Relaxed crystal structures

Ag3ZnF6 (P21/c), relaxed in r2SCAN:
{"group": "P2_1/c", "cell": {"a": 5.457, "b": 5.71, "c": 10.053, "beta": 119.97}, "sites": [["Ag", "2a", 0, 0, 0], ["Ag", "4e", 0.2711, 0.0607, 0.7557], ["Zn", "2d", 0.5, 0, 0.5], ["F", "4e", 0.1837, 0.035, 0.2881], ["F", "4e", 0.2598, 0.6973, 0.0638], ["F", "4e", 0.373, 0.2027, 0.063]]}

ZnMnSnO4 (P4122), relaxed in r2SCAN:
{"group": "P4_122", "cell": {"a": 6.221, "c": 8.732}, "sites": [["Zn", "4a", 0, 0.2296, 0], ["Mn", "4c", 0.2504, 0.2504, 0.375], ["Sn", "4b", 0.5, 0.238, 0], ["O", "8d", 0.0192, 0.2563, 0.7581], ["O", "8d", 0.2588, 0.4768, 0.9876]]}

ZnFeCrO4 (Imma), relaxed in r2SCAN:
{"group": "Imma", "cell": {"a": 5.913, "b": 5.943, "c": 8.347}, "sites": [["Zn", "4e", 0, 0.25, 0.6273], ["Fe", "4c", 0.25, 0.25, 0.25], ["Cr", "4a", 0, 0, 0], ["O", "8h", 0, 0.0193, 0.2375], ["O", "8i", 0.225, 0.25, 0.0072]]}

Zn3Ta2O8 (C2/c), relaxed in r2SCAN:
{"group": "C2/c", "cell": {"a": 19.05, "b": 5.885, "c": 5.206, "beta": 89.9}, "sites": [["Zn", "8f", 0.2198, 0.154, 0.2636], ["Zn", "4e", 0, 0.1471, 0.25], ["Ta", "8f", 0.1146, 0.3396, 0.7632], ["O", "8f", 0.0588, 0.1236, 0.9153], ["O", "8f", 0.0692, 0.3861, 0.4269], ["O", "8f", 0.1794, 0.3989, 0.0609], ["O", "8f", 0.1929, 0.1458, 0.6344]]}

Zn3CoFe8O16 (P-4m2), relaxed in r2SCAN:
{"group": "P-4m2", "cell": {"a": 5.951, "c": 8.416}, "sites": [["Zn", "1a", 0, 0, 0], ["Zn", "2g", 0, 0.5, 0.2498], ["Co", "1c", 0.5, 0.5, 0.5], ["Fe", "4j", 0.2506, 0, 0.3755], ["Fe", "4k", 0.2503, 0.5, 0.874], ["O", "4j", 0.2294, 0, 0.6148], ["O", "4j", 0.2702, 0, 0.1358], ["O", "4k", 0.2324, 0.5, 0.6334], ["O", "4k", 0.2703, 0.5, 0.1142]]}

Zn3Cr3O8 (R-3m), relaxed in r2SCAN:
{"group": "R-3m", "cell": {"a": 5.897, "c": 14.446}, "sites": [["Zn", "3a", 0, 0, 0], ["Zn", "6c", 0, 0, 0.3781], ["Cr", "9d", 0.5, 0, 0.5], ["O", "6c", 0, 0, 0.2398], ["O", "18h", 0.1543, 0.8457, 0.0935]]}

Zn2CoTa2O8 (C2/c), relaxed in r2SCAN:
{"group": "C2/c", "cell": {"a": 8.89, "b": 8.461, "c": 9.453, "beta": 116.33}, "sites": [["Co", "4e", 0, 0.2391, 0.25], ["Zn", "8f", 0.1574, 0.4781, 0.9944], ["Ta", "8f", 0.0803, 0.1428, 0.6264], ["O", "8f", 0.0417, 0.1002, 0.1062], ["O", "8f", 0.0547, 0.3637, 0.5896], ["O", "8f", 0.1498, 0.135, 0.8564], ["O", "8f", 0.1974, 0.3762, 0.3544]]}

Zn3Ta2O8 (C2/c), relaxed in PBEsol:
{"group": "C2/c", "cell": {"a": 8.849, "b": 8.409, "c": 9.498, "beta": 116}, "sites": [["Zn", "4e", 0, 0.2378, 0.25], ["Zn", "8f", 0.1584, 0.4796, 0.9964], ["Ta", "8f", 0.0805, 0.1421, 0.6269], ["O", "8f", 0.0397, 0.1011, 0.1045], ["O", "8f", 0.0531, 0.3639, 0.5904], ["O", "8f", 0.1502, 0.1336, 0.8553], ["O", "8f", 0.1967, 0.3761, 0.3549]]}
